Relaxed structures from a DFT study of As substituting for Si at the (101) twin boundary in MnP-type NiSi

They can include metastable forms and reference structures, such as a clean host or a free molecule. Learned potentials proposed many of the starting structures, and made any amorphous part.

A slab (1 As, 112 Ni and 111 Si atoms), relaxed in r2SCAN with the first 40 atoms held:
224
Lattice="6.6893 7.5588 0 -6.6893 7.5588 0 0 0 38.27" pbc="T T F"
Ni -0.835 4.032 16.086
Ni -0.835 11.591 16.086
Ni 2.51 3.987 16.232
Si -2.513 5.596 16.167
Si 0.843 5.596 16.166
Si 4.176 5.596 16.167
Ni 2.51 11.546 16.232
Si 0.843 13.155 16.166
Ni -5.717 7.916 16.297
Ni -2.641 7.917 16.297
Ni 0.972 7.916 16.297
Ni 4.048 7.916 16.297
Ni -2.233 2.606 17.647
Ni 0.563 2.605 17.648
Ni -2.233 10.165 17.647
Ni 0.563 10.163 17.648
Si -0.835 8.24 17.679
Si 5.854 8.24 17.679
Si -4.179 8.942 17.774
Si 2.51 8.942 17.774
Si -4.178 5.164 18.203
Si 2.511 5.164 18.203
Si -0.835 4.461 18.295
Ni -2.232 6.383 18.331
Ni 0.562 6.382 18.329
Ni 4.457 6.383 18.331
Si -0.835 12.02 18.295
Ni 0.562 13.941 18.329
Ni -2.638 4.144 19.686
Ni 0.971 4.143 19.681
Ni -2.638 11.704 19.686
Ni 0.971 11.702 19.681
Si 0.845 1.825 19.814
Ni -4.18 7.777 19.752
Ni 2.509 7.777 19.752
Si -2.514 9.383 19.81
Si 0.845 9.383 19.814
Si 4.175 9.383 19.81
Ni -0.833 7.823 19.89
Ni 5.856 7.823 19.89
Ni -0.836 3.482 6.493
Ni 2.509 3.48 6.497
Si -4.179 5.721 6.549
Si 2.51 5.721 6.549
Ni -5.849 7.279 6.548
Ni -2.511 7.28 6.549
Ni 0.841 7.279 6.548
Ni 4.178 7.28 6.549
Ni -0.836 11.041 6.493
Ni 2.509 11.039 6.497
Si -0.835 5.725 6.551
Si -0.835 13.284 6.551
Si -0.836 1.273 7.086
Si -4.18 8.832 7.095
Si -0.836 8.832 7.086
Si 2.509 8.832 7.095
Si -2.506 3.148 7.881
Si 0.835 3.147 7.88
Si -2.506 10.707 7.881
Si 0.835 10.706 7.88
Si -2.506 6.268 8.539
Si 0.837 6.268 8.539
Si 4.183 6.268 8.539
Si 0.837 13.827 8.539
Ni -0.835 4.716 8.749
Ni 2.51 4.717 8.748
Ni -0.835 12.275 8.749
Ni 2.509 12.276 8.748
Ni 0.831 0.974 8.789
Ni -2.502 8.533 8.789
Ni 0.831 8.533 8.789
Ni 4.187 8.533 8.789
Ni -4.18 6.922 10.15
Ni 2.509 6.922 10.15
Ni -2.508 3.211 10.178
Ni 0.836 3.211 10.178
Ni -0.835 6.919 10.156
Ni 5.854 6.919 10.156
Ni -2.508 10.77 10.178
Ni 0.836 10.77 10.178
Si -0.837 1.619 10.32
Si -4.181 9.183 10.303
Si -0.837 9.178 10.32
Si 2.508 9.183 10.303
Si -0.834 4.713 10.988
Si 2.511 4.719 10.983
Si -0.834 12.272 10.988
Si 2.511 12.278 10.983
Si -5.854 6.637 11.705
Si -2.505 6.638 11.705
Si 0.835 6.638 11.705
Si 4.184 6.638 11.705
Si 0.837 2.176 12.283
Si -2.505 9.734 12.283
Si 0.837 9.735 12.283
Si 4.184 9.734 12.283
Ni -4.18 8.157 12.446
Ni 2.51 8.157 12.446
Ni -0.834 8.156 12.488
Ni 5.856 8.155 12.488
Ni -2.512 4.43 12.55
Ni 0.845 4.431 12.551
Ni -2.512 11.989 12.551
Ni 0.845 11.99 12.551
Ni -0.836 2.787 13.848
Ni -0.836 10.346 13.848
Ni -4.181 10.383 13.854
Ni 2.509 10.383 13.854
Ni -5.858 6.643 13.976
Ni -2.504 6.643 13.975
Ni 0.832 6.643 13.976
Ni 4.186 6.643 13.975
Si -0.836 5.077 14.112
Si -0.836 12.636 14.112
Si -4.18 5.074 14.173
Si 2.51 5.074 14.173
Si -4.18 8.181 14.674
Si 2.51 8.181 14.674
Si -0.835 8.145 14.798
Si 5.854 8.145 14.798
Si 0.834 2.522 15.406
Si -2.506 10.081 15.405
Si 0.834 10.081 15.405
Si 4.183 10.08 15.405
Si -2.505 6.31 20.573
Si 0.833 6.307 20.57
Si 4.185 6.31 20.573
Si 0.835 13.866 20.57
Si -0.834 4.373 21.179
Si -0.834 11.931 21.18
Si 2.509 4.408 21.305
Si 2.508 11.968 21.303
Si -4.175 8.862 21.809
Si 2.506 8.862 21.807
Si -0.831 1.306 21.865
Si -0.84 8.865 21.866
Ni -2.503 2.867 22.003
Ni 0.835 2.871 22.003
Ni -2.504 10.429 22.017
Ni 0.83 10.429 22.002
Ni -4.182 6.612 22.124
Ni -0.834 6.577 22.129
Ni 2.504 6.611 22.124
Ni -0.831 14.135 22.129
Ni -5.837 8.217 23.436
Ni -2.511 8.22 23.447
Ni 0.835 8.216 23.435
Ni 4.178 8.211 23.428
Ni -0.832 4.377 23.49
Ni 2.505 4.376 23.536
Ni -0.827 11.934 23.494
Ni 2.509 11.936 23.531
Si 4.185 5.945 23.665
Si -2.505 5.955 23.671
Si 0.837 5.964 23.698
Si 0.837 13.523 23.697
Si -2.506 2.855 24.264
Si 0.838 2.86 24.269
Si -2.505 10.423 24.289
Si 0.832 10.417 24.268
Si -0.825 0.934 24.981
Si -4.188 8.502 25.017
Si -0.825 8.496 25.014
Si 2.501 8.499 24.984
Si -4.186 5.419 25.644
Si -0.83 5.411 25.631
Si -0.827 12.957 25.647
Si 2.5 5.406 25.662
Ni 4.182 6.989 25.748
Ni -0.836 3.151 25.826
Ni -5.858 6.988 25.836
Ni -2.507 7.001 25.77
Ni 0.839 6.988 25.837
Ni -0.822 10.704 25.848
Ni 2.508 10.713 25.832
Ni 2.497 3.149 25.853
Ni -2.505 4.781 27.183
Ni 0.813 4.786 27.228
Ni 2.511 8.463 27.239
Ni 5.856 8.463 27.24
Ni -2.504 12.277 27.194
Ni 0.861 12.345 27.227
Ni -4.214 8.481 27.288
Ni -0.799 8.481 27.289
Si 0.815 2.51 27.421
Si -2.506 10.035 27.442
Si 0.859 10.068 27.422
Si 4.183 10.08 27.392
Si 4.184 6.903 27.957
Si -2.507 6.966 28.001
Si -5.857 6.979 28.195
Si 0.843 6.979 28.196
Si 2.502 5.012 28.796
Si -4.16 5.088 28.819
Si -0.853 5.087 28.819
Si -0.825 12.571 28.796
Si -0.956 1.962 29.273
Si 2.631 9.52 29.271
Si -4.216 9.561 29.359
Si -0.799 9.562 29.362
Ni 0.756 3.489 29.492
Ni 0.921 11.047 29.492
Ni -2.508 3.627 29.584
Ni 2.729 7.226 29.63
Ni 5.636 7.228 29.631
Ni -2.508 11.049 29.553
Ni -3.94 7.266 29.716
Ni -1.074 7.267 29.716
Si -2.508 5.744 30.948
Ni -0.379 5.134 31.038
Ni 2.131 5.096 30.992
Ni -0.456 12.657 30.991
Ni 2.054 12.691 31.038
Si -5.895 7.079 31.065
Si 0.883 7.079 31.064
Si -2.507 9 31.12
Ni -0.381 1.537 31.297
Ni 2.055 9.097 31.295
Si 4.181 8.352 31.406
Ni -4.686 8.993 31.453
Ni -0.329 8.988 31.456
As 4.182 5.943 31.556
Si 0.904 3.37 31.826
Si 0.764 10.927 31.825

A slab (112 Ni and 112 Si atoms), relaxed in r2SCAN with the first 40 atoms held:
224
Lattice="6.6893 7.5588 0 -6.6893 7.5588 0 0 0 38.27" pbc="T T F"
Ni -0.835 4.032 16.086
Ni -0.835 11.591 16.086
Ni 2.51 3.987 16.232
Si -2.513 5.596 16.167
Si 0.843 5.596 16.166
Si 4.176 5.596 16.167
Ni 2.51 11.546 16.232
Si 0.843 13.155 16.166
Ni -5.717 7.916 16.297
Ni -2.641 7.917 16.297
Ni 0.972 7.916 16.297
Ni 4.048 7.916 16.297
Ni -2.233 2.606 17.647
Ni 0.563 2.605 17.648
Ni -2.233 10.165 17.647
Ni 0.563 10.163 17.648
Si -0.835 8.24 17.679
Si 5.854 8.24 17.679
Si -4.179 8.942 17.774
Si 2.51 8.942 17.774
Si -4.178 5.164 18.203
Si 2.511 5.164 18.203
Si -0.835 4.461 18.295
Ni -2.232 6.383 18.331
Ni 0.562 6.382 18.329
Ni 4.457 6.383 18.331
Si -0.835 12.02 18.295
Ni 0.562 13.941 18.329
Ni -2.638 4.144 19.686
Ni 0.971 4.143 19.681
Ni -2.638 11.704 19.686
Ni 0.971 11.702 19.681
Si 0.845 1.825 19.814
Ni -4.18 7.777 19.752
Ni 2.509 7.777 19.752
Si -2.514 9.383 19.81
Si 0.845 9.383 19.814
Si 4.175 9.383 19.81
Ni -0.833 7.823 19.89
Ni 5.856 7.823 19.89
Ni -0.836 3.482 6.493
Ni 2.509 3.48 6.496
Si -4.179 5.721 6.548
Si 2.51 5.721 6.548
Ni -5.849 7.279 6.548
Ni -2.51 7.28 6.548
Ni 0.841 7.279 6.548
Ni 4.178 7.28 6.548
Ni -0.836 11.041 6.493
Ni 2.509 11.039 6.496
Si -0.835 5.724 6.55
Si -0.836 13.284 6.55
Si -0.836 1.273 7.085
Si -4.18 8.832 7.094
Si -0.835 8.832 7.085
Si 2.509 8.833 7.094
Si -2.506 3.148 7.88
Si 0.835 3.147 7.88
Si -2.506 10.707 7.88
Si 0.835 10.706 7.88
Si -2.506 6.268 8.539
Si 0.837 6.268 8.538
Si 4.183 6.268 8.539
Si 0.837 13.827 8.538
Ni -0.835 4.716 8.748
Ni 2.51 4.717 8.748
Ni -0.835 12.275 8.748
Ni 2.51 12.276 8.748
Ni 0.831 0.975 8.788
Ni -2.502 8.533 8.788
Ni 0.831 8.533 8.788
Ni 4.187 8.533 8.788
Ni -4.18 6.922 10.15
Ni 2.509 6.922 10.15
Ni -2.508 3.211 10.177
Ni 0.836 3.211 10.177
Ni -0.835 6.919 10.156
Ni 5.854 6.919 10.156
Ni -2.508 10.77 10.177
Ni 0.836 10.77 10.177
Si -0.837 1.619 10.319
Si -4.181 9.183 10.303
Si -0.837 9.178 10.319
Si 2.508 9.183 10.303
Si -0.834 4.713 10.988
Si 2.511 4.719 10.983
Si -0.834 12.272 10.988
Si 2.511 12.278 10.983
Si -5.854 6.637 11.704
Si -2.505 6.638 11.704
Si 0.835 6.638 11.704
Si 4.184 6.638 11.704
Si 0.837 2.176 12.282
Si -2.505 9.734 12.283
Si 0.837 9.735 12.283
Si 4.184 9.734 12.283
Ni -4.18 8.157 12.445
Ni 2.51 8.157 12.445
Ni -0.834 8.156 12.487
Ni 5.856 8.156 12.487
Ni -2.512 4.43 12.55
Ni 0.845 4.431 12.551
Ni -2.512 11.989 12.55
Ni 0.845 11.99 12.551
Ni -0.836 2.787 13.848
Ni -0.836 10.346 13.848
Ni -4.181 10.383 13.854
Ni 2.509 10.383 13.854
Ni -5.858 6.643 13.975
Ni -2.504 6.643 13.975
Ni 0.832 6.643 13.975
Ni 4.186 6.643 13.975
Si -0.836 5.077 14.112
Si -0.836 12.636 14.112
Si -4.18 5.074 14.173
Si 2.51 5.074 14.173
Si -4.18 8.181 14.673
Si 2.51 8.181 14.673
Si -0.835 8.145 14.798
Si 5.854 8.145 14.798
Si 0.834 2.522 15.405
Si -2.506 10.081 15.405
Si 0.834 10.081 15.405
Si 4.183 10.08 15.405
Si -2.505 6.31 20.571
Si 0.831 6.307 20.57
Si 4.185 6.311 20.574
Si 0.836 13.867 20.569
Si -0.834 4.373 21.18
Si -0.833 11.932 21.179
Si 2.508 4.409 21.304
Si 2.508 11.968 21.303
Si -4.174 8.864 21.809
Si 2.504 8.864 21.808
Si -0.829 1.307 21.866
Si -0.842 8.866 21.867
Ni -2.503 2.869 22.002
Ni 0.835 2.872 22.005
Ni -2.504 10.432 22.017
Ni 0.829 10.43 22.004
Ni -4.18 6.613 22.125
Ni -0.837 6.578 22.13
Ni 2.501 6.614 22.123
Ni -0.829 14.137 22.128
Ni -5.829 8.221 23.439
Ni 0.827 8.22 23.439
Ni 4.178 8.215 23.423
Ni -0.834 4.38 23.492
Ni 2.502 4.379 23.535
Ni -2.512 8.225 23.451
Ni -0.825 11.937 23.492
Ni 2.51 11.939 23.533
Si 4.185 5.947 23.659
Si -2.506 5.961 23.679
Si 0.832 5.968 23.696
Si 0.841 13.526 23.695
Si -2.506 2.856 24.262
Si 0.841 2.863 24.272
Si -2.505 10.43 24.29
Si 0.828 10.421 24.271
Si -0.824 0.936 24.976
Si -4.182 8.51 25.03
Si -0.831 8.504 25.026
Si 2.5 8.501 24.98
Si -4.183 5.42 25.648
Si -0.834 5.413 25.635
Si -0.823 12.964 25.64
Si 2.495 5.413 25.654
Ni 4.182 6.992 25.736
Ni -0.834 3.153 25.825
Ni -5.849 6.994 25.836
Ni -2.508 7.006 25.782
Ni 0.829 6.994 25.837
Ni 2.506 10.715 25.831
Ni 2.5 3.157 25.858
Ni -0.827 10.712 25.854
Ni 4.184 4.727 27.181
Ni -2.505 4.784 27.191
Ni 0.815 4.796 27.228
Ni 2.505 8.467 27.231
Ni 5.861 8.467 27.232
Ni 0.859 12.354 27.227
Ni -4.2 8.499 27.305
Ni -0.814 8.499 27.307
Si 0.822 2.515 27.422
Si 0.851 10.074 27.422
Si 4.183 10.081 27.381
Si -2.507 10.059 27.482
Si 4.183 6.909 27.942
Si -2.507 6.97 28.02
Si -5.852 6.994 28.191
Si 0.836 6.995 28.192
Si 2.514 5.024 28.782
Si -4.163 5.095 28.823
Si -0.851 5.095 28.824
Si -0.838 12.583 28.781
Si -0.956 1.971 29.257
Si 2.63 9.53 29.256
Si -4.218 9.575 29.414
Si -0.798 9.575 29.416
Ni 0.747 3.5 29.478
Ni 0.927 11.059 29.478
Ni -2.508 3.632 29.593
Ni 2.732 7.242 29.61
Ni 5.631 7.243 29.61
Ni -2.508 11.097 29.607
Ni -3.962 7.266 29.715
Ni -1.054 7.267 29.716
Si -2.508 5.758 30.922
Ni -0.371 5.127 31.046
Ni 2.133 5.107 30.96
Ni -0.46 12.666 30.959
Ni 2.044 12.684 31.045
Si -5.924 7.072 31.066
Si 0.909 7.072 31.067
Si 4.181 5.95 31.245
Si -2.508 9.107 31.199
Ni -0.374 1.56 31.279
Ni 2.046 9.12 31.277
Si 4.18 8.355 31.392
Ni -4.677 8.929 31.507
Ni -0.341 8.927 31.509
Si 0.987 3.344 31.796
Si 0.681 10.901 31.794

A slab (1 As, 112 Ni and 111 Si atoms), relaxed in r2SCAN with the first 40 atoms held:
224
Lattice="6.6893 7.5588 0 -6.6893 7.5588 0 0 0 38.27" pbc="T T F"
Ni -0.835 4.032 16.086
Ni -0.835 11.591 16.086
Ni 2.51 3.987 16.232
Si -2.513 5.596 16.167
Si 0.843 5.596 16.166
Si 4.176 5.596 16.167
Ni 2.51 11.546 16.232
Si 0.843 13.155 16.166
Ni -5.717 7.916 16.297
Ni -2.641 7.917 16.297
Ni 0.972 7.916 16.297
Ni 4.048 7.916 16.297
Ni -2.233 2.606 17.647
Ni 0.563 2.605 17.648
Ni -2.233 10.165 17.647
Ni 0.563 10.163 17.648
Si -0.835 8.24 17.679
Si 5.854 8.24 17.679
Si -4.179 8.942 17.774
Si 2.51 8.942 17.774
Si -4.178 5.164 18.203
Si 2.511 5.164 18.203
Si -0.835 4.461 18.295
Ni -2.232 6.383 18.331
Ni 0.562 6.382 18.329
Ni 4.457 6.383 18.331
Si -0.835 12.02 18.295
Ni 0.562 13.941 18.329
Ni -2.638 4.144 19.686
Ni 0.971 4.143 19.681
Ni -2.638 11.704 19.686
Ni 0.971 11.702 19.681
Si 0.845 1.825 19.814
Ni -4.18 7.777 19.752
Ni 2.509 7.777 19.752
Si -2.514 9.383 19.81
Si 0.845 9.383 19.814
Si 4.175 9.383 19.81
Ni -0.833 7.823 19.89
Ni 5.856 7.823 19.89
Ni -0.835 3.483 6.493
Ni 2.509 3.48 6.496
Si -4.181 5.72 6.548
Si 2.511 5.721 6.548
Ni -5.85 7.279 6.548
Ni -2.513 7.28 6.549
Ni 0.842 7.28 6.548
Ni 4.18 7.279 6.548
Ni -0.835 11.039 6.493
Ni 2.509 11.039 6.496
Si -0.836 5.726 6.551
Si -0.835 13.282 6.55
Si -0.835 1.274 7.085
Si -4.182 8.832 7.094
Si -0.836 8.831 7.086
Si 2.51 8.832 7.094
Si -2.506 3.148 7.88
Si 0.835 3.148 7.88
Si -2.506 10.706 7.88
Si 0.835 10.706 7.88
Si -2.507 6.268 8.539
Si 0.837 6.268 8.538
Si 4.184 6.268 8.539
Si 0.836 13.827 8.538
Ni -0.835 4.717 8.748
Ni 2.51 4.717 8.748
Ni -0.835 12.274 8.749
Ni 2.509 12.275 8.748
Ni 0.831 0.975 8.788
Ni -2.503 8.533 8.788
Ni 0.832 8.533 8.788
Ni 4.188 8.533 8.788
Ni -4.18 6.922 10.15
Ni 2.51 6.922 10.15
Ni -2.508 3.211 10.178
Ni 0.836 3.211 10.178
Ni -0.835 6.919 10.156
Ni 5.854 6.919 10.156
Ni -2.508 10.769 10.178
Ni 0.836 10.769 10.178
Si -0.837 1.619 10.32
Si -4.181 9.183 10.303
Si -0.837 9.178 10.319
Si 2.509 9.183 10.303
Si -0.834 4.714 10.988
Si 2.511 4.719 10.983
Si -0.834 12.272 10.988
Si 2.511 12.278 10.983
Si -5.854 6.637 11.704
Si -2.505 6.638 11.704
Si 0.835 6.638 11.704
Si 4.184 6.638 11.705
Si 0.837 2.176 12.283
Si -2.505 9.734 12.283
Si 0.837 9.735 12.283
Si 4.184 9.734 12.283
Ni -4.18 8.157 12.445
Ni 2.51 8.157 12.445
Ni -0.834 8.156 12.487
Ni 5.856 8.156 12.488
Ni -2.512 4.431 12.55
Ni 0.845 4.431 12.551
Ni -2.512 11.989 12.551
Ni 0.845 11.99 12.551
Ni -0.836 2.787 13.849
Ni -0.836 10.346 13.848
Ni -4.18 10.383 13.854
Ni 2.509 10.383 13.854
Ni -5.858 6.643 13.975
Ni -2.504 6.643 13.975
Ni 0.832 6.643 13.975
Ni 4.186 6.643 13.975
Si -0.836 5.077 14.112
Si -0.835 12.636 14.112
Si -4.18 5.074 14.173
Si 2.51 5.074 14.173
Si -4.18 8.181 14.673
Si 2.51 8.181 14.673
Si -0.835 8.145 14.798
Si 5.854 8.145 14.798
Si 0.834 2.522 15.405
Si -2.506 10.081 15.405
Si 0.834 10.081 15.405
Si 4.183 10.08 15.405
Si -2.505 6.31 20.571
Si 0.834 6.308 20.569
Si 4.185 6.31 20.572
Si 0.834 13.867 20.569
Si -0.834 4.372 21.177
Si -0.832 11.93 21.178
Si 2.507 4.408 21.302
Si 2.508 11.967 21.302
Si -4.181 8.863 21.811
Si 2.509 8.862 21.811
Si -0.834 1.305 21.869
Si -0.834 8.865 21.869
Ni -2.503 2.868 22.007
Ni 0.831 2.87 22.01
Ni -2.504 10.428 22.009
Ni 0.833 10.428 22.01
Ni -4.183 6.613 22.121
Ni -0.834 6.577 22.126
Ni 2.506 6.612 22.122
Ni -0.833 14.135 22.127
Ni -2.513 8.221 23.437
Ni 4.177 8.215 23.435
Ni -0.831 4.374 23.487
Ni 2.503 4.375 23.53
Ni -5.845 8.22 23.45
Ni 0.843 8.22 23.45
Ni -0.827 11.934 23.488
Ni 2.508 11.933 23.529
Si 4.184 5.949 23.668
Si -2.505 5.955 23.668
Si 0.835 5.965 23.685
Si 0.839 13.524 23.685
Si -2.506 2.855 24.27
Si 0.831 2.864 24.283
Si -2.506 10.422 24.274
Si 0.837 10.423 24.283
Si -4.18 8.505 25.019
Si -0.834 8.5 25.014
Si 2.51 8.499 25.018
Si 5.856 8.494 25.013
Si -4.178 5.411 25.637
Si -0.839 5.402 25.623
Si 2.501 5.413 25.638
Si -0.828 12.963 25.624
Ni -0.849 3.146 25.842
Ni 2.515 3.152 25.846
Ni -5.848 6.991 25.828
Ni -2.507 6.996 25.763
Ni 0.828 6.991 25.828
Ni 4.182 6.989 25.764
Ni -0.842 10.708 25.841
Ni 2.522 10.708 25.847
Ni -2.505 4.736 27.192
Ni 4.184 4.738 27.178
Ni 0.827 4.792 27.183
Ni 0.846 12.351 27.183
Ni -4.182 8.494 27.289
Ni -0.832 8.494 27.289
Ni 2.505 8.483 27.285
Ni 5.859 8.483 27.285
Si 0.836 2.505 27.395
Si 0.838 10.064 27.395
Si -2.507 10.067 27.475
Si 4.182 10.06 27.476
Si -2.506 6.936 27.99
Si 4.183 6.929 27.993
Si -5.84 6.992 28.171
Si 0.825 6.992 28.171
Si 2.509 5.047 28.741
Si -0.833 12.605 28.742
Si -4.172 5.059 28.763
Si -0.841 5.059 28.764
Si -0.845 1.983 29.394
Ni 0.827 3.529 29.397
Si -4.182 9.55 29.434
Si -0.835 9.55 29.432
Si 2.518 9.542 29.395
Ni 0.847 11.088 29.397
Ni -2.508 3.609 29.634
Ni -3.982 7.226 29.645
Ni -1.033 7.227 29.647
Ni 2.68 7.214 29.624
Ni 5.684 7.215 29.626
Ni -2.508 11.159 29.611
Si -2.508 5.85 30.932
Si 4.182 5.825 30.882
Ni -0.422 5.045 30.976
Ni 2.106 5.052 30.957
Si -5.852 6.976 31.034
Si 0.837 6.976 31.034
Ni -0.431 12.61 30.957
Ni 2.097 12.604 30.976
Si -2.506 9.497 31.358
Ni -0.388 1.307 31.469
Ni -4.611 8.839 31.518
Ni -0.401 8.841 31.517
Ni 2.066 8.865 31.47
As 4.184 9.676 31.518
Si 0.906 3.178 31.659
Si 0.774 10.737 31.66

A slab (112 Ni and 112 Si atoms), relaxed in r2SCAN with the first 40 atoms held:
224
Lattice="6.6893 7.5588 0 -6.6893 7.5588 0 0 0 38.27" pbc="T T F"
Ni -0.835 4.032 16.086
Ni -0.835 11.591 16.086
Ni 2.51 3.987 16.232
Si -2.513 5.596 16.167
Si 0.843 5.596 16.166
Si 4.176 5.596 16.167
Ni 2.51 11.546 16.232
Si 0.843 13.155 16.166
Ni -5.717 7.916 16.297
Ni -2.641 7.917 16.297
Ni 0.972 7.916 16.297
Ni 4.048 7.916 16.297
Ni -2.233 2.606 17.647
Ni 0.563 2.605 17.648
Ni -2.233 10.165 17.647
Ni 0.563 10.163 17.648
Si -0.835 8.24 17.679
Si 5.854 8.24 17.679
Si -4.179 8.942 17.774
Si 2.51 8.942 17.774
Si -4.178 5.164 18.203
Si 2.511 5.164 18.203
Si -0.835 4.461 18.295
Ni -2.232 6.383 18.331
Ni 0.562 6.382 18.329
Ni 4.457 6.383 18.331
Si -0.835 12.02 18.295
Ni 0.562 13.941 18.329
Ni -2.638 4.144 19.686
Ni 0.971 4.143 19.681
Ni -2.638 11.704 19.686
Ni 0.971 11.702 19.681
Si 0.845 1.825 19.814
Ni -4.18 7.777 19.752
Ni 2.509 7.777 19.752
Si -2.514 9.383 19.81
Si 0.845 9.383 19.814
Si 4.175 9.383 19.81
Ni -0.833 7.823 19.89
Ni 5.856 7.823 19.89
Ni -0.835 3.483 6.492
Ni 2.509 3.48 6.495
Si -4.18 5.72 6.547
Si -0.835 5.725 6.549
Si 2.511 5.721 6.547
Ni -5.849 7.279 6.546
Ni -2.512 7.28 6.547
Ni 0.842 7.28 6.546
Ni 4.18 7.279 6.547
Ni -0.835 11.04 6.491
Ni 2.509 11.038 6.495
Si -0.835 13.282 6.548
Si -0.835 1.274 7.084
Si -4.181 8.832 7.093
Si -0.836 8.831 7.085
Si 2.51 8.832 7.093
Si -2.506 3.148 7.879
Si 0.835 3.148 7.879
Si -2.506 10.707 7.879
Si 0.835 10.706 7.879
Si -2.507 6.268 8.537
Si 0.837 6.268 8.537
Si 4.184 6.268 8.538
Si 0.836 13.827 8.537
Ni -0.835 4.717 8.747
Ni 2.51 4.717 8.747
Ni -0.835 12.275 8.748
Ni 2.509 12.276 8.747
Ni 0.831 0.975 8.787
Ni -2.503 8.533 8.787
Ni 0.832 8.533 8.787
Ni 4.188 8.534 8.787
Ni -4.18 6.922 10.149
Ni 2.51 6.922 10.149
Ni -2.508 3.211 10.177
Ni 0.836 3.211 10.177
Ni -0.835 6.919 10.155
Ni 5.854 6.919 10.155
Ni -2.508 10.77 10.177
Ni 0.836 10.77 10.177
Si -0.837 1.619 10.319
Si -4.181 9.183 10.303
Si -0.837 9.178 10.319
Si 2.509 9.183 10.303
Si -0.834 4.714 10.987
Si 2.511 4.719 10.982
Si -0.834 12.272 10.987
Si 2.511 12.278 10.982
Si -5.854 6.637 11.704
Si -2.505 6.638 11.704
Si 0.835 6.638 11.704
Si 4.184 6.638 11.704
Si 0.837 2.176 12.282
Si -2.505 9.734 12.283
Si 0.837 9.735 12.282
Si 4.184 9.734 12.283
Ni -4.18 8.157 12.445
Ni 2.51 8.157 12.445
Ni -2.512 4.431 12.55
Ni -0.834 8.156 12.487
Ni 5.856 8.156 12.487
Ni -2.512 11.989 12.55
Ni 0.845 4.431 12.55
Ni 0.845 11.99 12.55
Ni -0.836 2.787 13.848
Ni -0.836 10.346 13.848
Ni -4.18 10.383 13.853
Ni 2.509 10.383 13.854
Ni -5.858 6.643 13.975
Ni -2.504 6.643 13.975
Ni 0.832 6.643 13.975
Ni 4.186 6.643 13.975
Si -0.835 5.077 14.112
Si -0.835 12.636 14.112
Si -4.18 5.074 14.173
Si 2.51 5.074 14.173
Si -4.18 8.181 14.673
Si 2.51 8.181 14.673
Si -0.835 8.146 14.797
Si 5.854 8.145 14.798
Si 0.835 2.522 15.405
Si -2.506 10.081 15.405
Si 0.835 10.081 15.405
Si 4.183 10.08 15.405
Si -2.505 6.31 20.571
Si 0.834 6.308 20.569
Si 4.185 6.31 20.571
Si 0.834 13.866 20.569
Si -0.833 4.372 21.177
Si -0.833 11.93 21.178
Si 2.508 4.408 21.302
Si 2.508 11.966 21.302
Si -4.18 8.863 21.812
Si 2.509 8.863 21.812
Si -0.834 1.305 21.87
Si -0.834 8.864 21.87
Ni -2.503 2.869 22.009
Ni 0.832 2.869 22.01
Ni -2.503 10.428 22.009
Ni 0.832 10.428 22.01
Ni -4.183 6.613 22.122
Ni -0.834 6.576 22.127
Ni 2.507 6.613 22.122
Ni -0.834 14.135 22.127
Ni -2.512 8.218 23.438
Ni 4.177 8.217 23.438
Ni -0.829 4.375 23.487
Ni 2.505 4.376 23.529
Ni -5.845 8.219 23.451
Ni 0.844 8.219 23.451
Ni -0.828 11.934 23.487
Ni 2.506 11.934 23.529
Si -2.505 5.952 23.668
Si 0.837 5.965 23.686
Si 4.184 5.951 23.668
Si 0.837 13.524 23.686
Si -2.506 2.859 24.275
Si 0.834 2.863 24.283
Si -2.506 10.419 24.275
Si 0.835 10.421 24.283
Si -4.18 8.502 25.021
Si -0.834 8.497 25.016
Si 2.51 8.502 25.021
Si 5.856 8.496 25.016
Si -4.184 5.411 25.639
Si -0.833 5.403 25.624
Si 2.505 5.412 25.639
Si -0.832 12.962 25.625
Ni -0.843 3.147 25.842
Ni 2.515 3.151 25.847
Ni -5.854 6.991 25.83
Ni -2.507 6.99 25.765
Ni 0.834 6.991 25.83
Ni 4.183 6.99 25.765
Ni -0.842 10.706 25.842
Ni 2.516 10.71 25.847
Ni -2.504 4.739 27.181
Ni 4.185 4.739 27.18
Ni 0.836 4.792 27.184
Ni 0.838 12.351 27.184
Ni -4.185 8.489 27.29
Ni -0.827 8.489 27.29
Ni 2.502 8.489 27.29
Ni 5.864 8.488 27.29
Si 0.837 2.505 27.404
Si 0.837 10.064 27.404
Si -2.507 10.063 27.47
Si 4.183 10.062 27.472
Si -2.506 6.934 27.993
Si 4.183 6.935 27.993
Si -5.851 6.989 28.177
Si 0.836 6.989 28.177
Si -4.175 5.053 28.757
Si -0.838 5.053 28.758
Si 2.513 5.052 28.754
Si -0.837 12.611 28.755
Si -0.844 1.986 29.424
Ni 0.836 3.527 29.401
Si -4.174 9.546 29.425
Si -0.842 9.546 29.423
Si 2.517 9.544 29.426
Ni 0.839 11.086 29.402
Ni -2.508 3.599 29.609
Ni -3.989 7.22 29.643
Ni -1.026 7.221 29.645
Ni 2.698 7.218 29.642
Ni 5.665 7.22 29.644
Ni -2.508 11.158 29.608
Si -2.507 5.833 30.907
Si 4.182 5.832 30.909
Ni -0.427 5.044 30.974
Ni 2.104 5.041 30.969
Si -5.853 6.976 31.044
Si 0.838 6.976 31.044
Ni -0.429 12.599 30.97
Ni 2.102 12.603 30.973
Si -2.506 9.511 31.363
Si 4.183 9.511 31.367
Ni -0.395 1.303 31.501
Ni -4.618 8.862 31.502
Ni -0.394 8.864 31.5
Ni 2.073 8.859 31.504
Si 0.84 3.178 31.679
Si 0.841 10.737 31.679
